Relaxed structures: P-3m1 Sm2O2S(0001) on P63/mmc MoSe2(0001)

7 cells of Sm2O2S(0001) on 9 of MoSe2(0001), with [41-50] along [11-20]; the film is strained by −3.6% and −3.6% in the plane and +2.8% along its normal. The learned potential PET-MAD placed the film on the substrate, for up to three pairs of terminations. DFT then relaxed up to 6 Å on each side of the interface, with the rest of the substrate held and the rest of the film rigid, and the same atoms of each slab alone.

The interface (36 Mo, 42 O, 21 S, 72 Se and 42 Sm atoms), relaxed in r2SCAN+rVV10:
213
Lattice="9.9299 0 0 -4.9649 8.5995 0 0 0 57.6" pbc="T T F"
Se 1.66 0.955 6.526
Se 4.97 0.955 6.526
Se 8.28 0.955 6.526
Se 0.005 3.822 6.526
Se 3.315 3.822 6.526
Se 6.625 3.822 6.526
Se -1.65 6.688 6.526
Se 1.66 6.688 6.526
Se 4.97 6.688 6.526
Mo 0.003 1.91 8.181
Mo 3.313 1.91 8.181
Mo 6.623 1.91 8.181
Mo -1.652 4.777 8.181
Mo 1.658 4.777 8.181
Mo 4.968 4.777 8.181
Mo -3.307 7.643 8.181
Mo 0.003 7.643 8.181
Mo 3.313 7.643 8.181
Se 1.657 0.954 9.83
Se 4.967 0.954 9.83
Se 8.277 0.954 9.83
Se 0.002 3.82 9.83
Se 3.312 3.82 9.83
Se 6.622 3.82 9.83
Se -1.653 6.687 9.83
Se 1.657 6.687 9.83
Se 4.967 6.687 9.83
Se 0 1.911 13.115
Se 3.31 1.911 13.115
Se 6.62 1.911 13.115
Se -1.655 4.777 13.115
Se 1.655 4.777 13.115
Se 4.965 4.777 13.115
Se -3.31 7.644 13.115
Se 0 7.644 13.115
Se 3.31 7.644 13.115
Mo 1.655 0.956 14.774
Mo 4.965 0.956 14.774
Mo 8.275 0.956 14.774
Mo 0 3.822 14.774
Mo 3.31 3.822 14.774
Mo 6.62 3.822 14.774
Mo -1.655 6.689 14.774
Mo 1.655 6.689 14.774
Mo 4.965 6.689 14.774
Se 0 1.911 16.433
Se 3.31 1.911 16.433
Se 6.62 1.911 16.433
Se -1.655 4.777 16.433
Se 1.655 4.777 16.433
Se 4.965 4.777 16.433
Se -3.31 7.644 16.433
Se 0 7.644 16.433
Se 3.31 7.644 16.433
Se 1.655 0.956 19.677
Se 4.965 0.956 19.677
Se 8.275 0.956 19.677
Se 0 3.822 19.677
Se 3.31 3.822 19.677
Se 6.62 3.822 19.677
Se -1.655 6.689 19.677
Se 1.655 6.689 19.677
Se 4.965 6.689 19.677
Mo 0 1.911 21.337
Mo 3.31 1.911 21.337
Mo 6.62 1.911 21.337
Mo -1.655 4.777 21.337
Mo 1.655 4.777 21.337
Mo 4.965 4.777 21.337
Mo -3.31 7.644 21.337
Mo 0 7.644 21.337
Mo 3.31 7.644 21.337
Se 1.655 0.956 22.996
Se 4.965 0.956 22.996
Se 8.275 0.956 22.996
Se 0 3.822 22.996
Se 3.31 3.822 22.996
Se 6.62 3.822 22.996
Se -1.655 6.689 22.996
Se 1.655 6.689 22.996
Se 4.965 6.689 22.996
Se -0.002 1.917 26.2
Se 3.32 1.916 26.191
Se 6.631 1.904 26.198
Se -1.658 4.772 26.201
Se 1.661 4.774 26.207
Se 4.973 4.781 26.209
Se -3.322 7.648 26.198
Se -0.002 7.627 26.194
Se 3.308 7.637 26.212
Mo 4.972 0.943 27.84
Mo 1.66 0.967 27.845
Mo -1.669 6.686 27.847
Mo 8.281 0.951 27.861
Mo 0.001 3.825 27.86
Mo 3.322 3.822 27.86
Mo 6.624 3.813 27.86
Mo 1.651 6.679 27.864
Mo 4.963 6.691 27.869
Se 0.008 1.922 29.515
Se 3.331 1.904 29.49
Se 6.623 1.892 29.51
Se -1.661 4.778 29.517
Se 1.659 4.764 29.522
Se 4.982 4.774 29.523
Se -0.021 7.63 29.497
Se 3.3 7.643 29.525
Se -3.313 7.669 29.504
O 9.157 0.656 32.468
O 2.755 1.88 32.499
O 6.311 3.115 32.475
O -0.073 4.342 32.468
O 3.471 5.569 32.456
O -2.895 6.784 32.482
O 0.648 8.043 32.49
Sm 1.347 0.239 33.132
Sm 4.896 1.481 33.143
Sm -1.487 2.704 33.116
Sm 2.053 3.938 33.114
Sm 5.601 5.157 33.106
Sm -0.773 6.387 33.129
Sm 2.775 7.619 33.104
S 7.027 1.067 35.049
S 0.637 2.294 35.049
S 4.184 3.528 35.049
S -2.197 4.75 35.047
S 1.353 5.979 35.047
S 4.893 7.204 35.047
S -1.488 8.434 35.054
Sm 9.152 0.656 36.985
Sm 2.767 1.885 36.986
Sm 6.315 3.113 36.984
Sm -0.069 4.341 36.984
Sm 3.477 5.57 36.986
Sm -2.906 6.797 36.985
Sm 0.641 8.027 36.986
O 1.35 0.246 37.612
O 4.896 1.475 37.612
O -1.487 2.703 37.612
O 2.059 3.932 37.612
O 5.605 5.16 37.612
O -0.778 6.389 37.612
O 2.768 7.617 37.612
O 9.151 0.656 39.41
O 2.768 1.884 39.41
O 6.314 3.113 39.41
O -0.069 4.341 39.41
O 3.477 5.57 39.41
O -2.907 6.798 39.41
O 0.64 8.027 39.41
Sm 1.349 0.247 40.044
Sm 4.895 1.475 40.044
Sm -1.488 2.704 40.044
Sm 2.058 3.932 40.044
Sm 5.605 5.161 40.044
Sm -0.779 6.389 40.044
Sm 2.768 7.618 40.044
S 7.024 1.066 41.965
S 0.641 2.295 41.965
S 4.187 3.523 41.965
S -2.196 4.752 41.965
S 1.35 5.98 41.965
S 4.896 7.209 41.965
S -1.487 8.437 41.965
Sm 9.152 0.656 43.886
Sm 2.768 1.884 43.886
Sm 6.314 3.113 43.886
Sm -0.069 4.341 43.886
Sm 3.477 5.57 43.886
Sm -2.906 6.798 43.886
Sm 0.64 8.027 43.886
O 1.35 0.246 44.519
O 4.896 1.475 44.519
O -1.487 2.703 44.519
O 2.059 3.932 44.519
O 5.605 5.16 44.519
O -0.778 6.389 44.519
O 2.768 7.617 44.519
O 9.151 0.656 46.318
O 2.768 1.884 46.318
O 6.314 3.113 46.318
O -0.069 4.341 46.318
O 3.477 5.57 46.318
O -2.907 6.798 46.318
O 0.64 8.027 46.318
Sm 1.349 0.244 46.879
Sm 4.895 1.473 46.879
Sm -1.488 2.701 46.879
Sm 2.058 3.93 46.879
Sm 5.605 5.158 46.879
Sm -0.779 6.387 46.879
Sm 2.767 7.615 46.879
S 7.023 1.064 48.762
S 0.639 2.293 48.762
S 4.186 3.521 48.762
S -2.198 4.75 48.762
S 1.349 5.978 48.762
S 4.895 7.207 48.762
S -1.488 8.435 48.762
Sm 9.151 0.654 50.648
Sm 2.768 1.883 50.648
Sm 6.314 3.111 50.648
Sm -0.07 4.34 50.648
Sm 3.477 5.569 50.648
Sm -2.907 6.797 50.648
Sm 0.64 8.026 50.648
O 1.35 0.246 51.255
O 4.896 1.474 51.255
O -1.487 2.703 51.255
O 2.059 3.931 51.255
O 5.605 5.16 51.255
O -0.778 6.388 51.255
O 2.768 7.617 51.255

The strained slab of P-3m1 Sm2O2S(0001) alone (42 O, 21 S and 42 Sm atoms), relaxed in r2SCAN+rVV10:
105
Lattice="9.9299 0 0 -4.9649 8.5995 0 0 0 32" pbc="T T F"
O 9.151 0.656 6.497
O 2.767 1.885 6.497
O 6.314 3.113 6.497
O -0.07 4.341 6.497
O 3.477 5.57 6.497
O -2.907 6.798 6.497
O 0.64 8.027 6.497
Sm 1.349 0.246 7.152
Sm 4.895 1.475 7.152
Sm -1.488 2.703 7.152
Sm 2.058 3.932 7.152
Sm 5.605 5.16 7.152
Sm -0.779 6.389 7.152
Sm 2.768 7.617 7.152
S 7.023 1.065 9.084
S 0.64 2.294 9.084
S 4.186 3.522 9.084
S -2.198 4.751 9.084
S 1.349 5.979 9.084
S 4.895 7.208 9.084
S -1.488 8.436 9.084
Sm 9.151 0.656 11.018
Sm 2.768 1.884 11.018
Sm 6.314 3.113 11.018
Sm -0.07 4.341 11.018
Sm 3.477 5.57 11.018
Sm -2.907 6.798 11.018
Sm 0.64 8.027 11.018
O 1.349 0.246 11.648
O 4.895 1.475 11.648
O -1.488 2.703 11.648
O 2.058 3.932 11.648
O 5.605 5.16 11.648
O -0.779 6.389 11.648
O 2.768 7.617 11.648
O 9.15 0.656 13.447
O 2.767 1.884 13.447
O 6.313 3.113 13.447
O -0.07 4.341 13.447
O 3.476 5.57 13.447
O -2.907 6.798 13.447
O 0.639 8.027 13.447
Sm 1.348 0.247 14.08
Sm 4.895 1.475 14.08
Sm -1.489 2.704 14.08
Sm 2.058 3.932 14.08
Sm 5.604 5.161 14.08
Sm -0.78 6.389 14.08
Sm 2.767 7.618 14.08
S 7.023 1.066 16.001
S 0.64 2.295 16.001
S 4.186 3.523 16.001
S -2.197 4.752 16.001
S 1.349 5.98 16.001
S 4.896 7.209 16.001
S -1.488 8.437 16.001
Sm 9.151 0.656 17.922
Sm 2.767 1.884 17.922
Sm 6.314 3.113 17.922
Sm -0.07 4.341 17.922
Sm 3.477 5.57 17.922
Sm -2.907 6.798 17.922
Sm 0.64 8.027 17.922
O 1.349 0.246 18.555
O 4.895 1.475 18.555
O -1.488 2.703 18.555
O 2.058 3.932 18.555
O 5.605 5.16 18.555
O -0.779 6.389 18.555
O 2.768 7.617 18.555
O 9.15 0.656 20.354
O 2.767 1.884 20.354
O 6.313 3.113 20.354
O -0.07 4.341 20.354
O 3.476 5.57 20.354
O -2.907 6.798 20.354
O 0.639 8.027 20.354
Sm 1.348 0.244 20.915
Sm 4.895 1.473 20.915
Sm -1.489 2.701 20.915
Sm 2.057 3.93 20.915
Sm 5.604 5.158 20.915
Sm -0.78 6.387 20.915
Sm 2.767 7.615 20.915
S 7.022 1.064 22.798
S 0.639 2.293 22.798
S 4.185 3.521 22.798
S -2.198 4.75 22.798
S 1.348 5.978 22.798
S 4.894 7.207 22.798
S -1.489 8.435 22.798
Sm 9.15 0.654 24.684
Sm 2.767 1.883 24.684
Sm 6.313 3.111 24.684
Sm -0.07 4.34 24.684
Sm 3.476 5.569 24.684
Sm -2.907 6.797 24.684
Sm 0.639 8.026 24.684
O 1.349 0.246 25.291
O 4.895 1.474 25.291
O -1.488 2.703 25.291
O 2.058 3.931 25.291
O 5.605 5.16 25.291
O -0.779 6.388 25.291
O 2.768 7.617 25.291
